Relaxed crystal structures

Ga2SnTe (I-42d), relaxed in HSEsol:
{"group": "I-42d", "cell": {"a": 6.135, "c": 12.369}, "sites": [["Ga", "8d", 0.2321, 0.25, 0.125], ["Sn", "4a", 0, 0, 0], ["Te", "4b", 0, 0, 0.5]]}

Sr2OTe (P4/nmm), relaxed in HSEsol:
{"group": "P4/nmm", "origin": 2, "cell": {"a": 4.729, "c": 9.394}, "sites": [["Sr", "2a", 0.75, 0.25, 0], ["Sr", "2c", 0.25, 0.25, 0.3304], ["O", "2c", 0.25, 0.25, 0.0825], ["Te", "2c", 0.25, 0.25, 0.6926]]}

Sr2OTe (P4/nmm), relaxed in HSEsol:
{"group": "P4/nmm", "origin": 2, "cell": {"a": 4.631, "c": 11.251}, "sites": [["O", "2a", 0.75, 0.25, 0], ["Sr", "2c", 0.25, 0.25, 0.0591], ["Te", "2c", 0.25, 0.25, 0.3596], ["Sr", "2c", 0.25, 0.25, 0.6509]]}
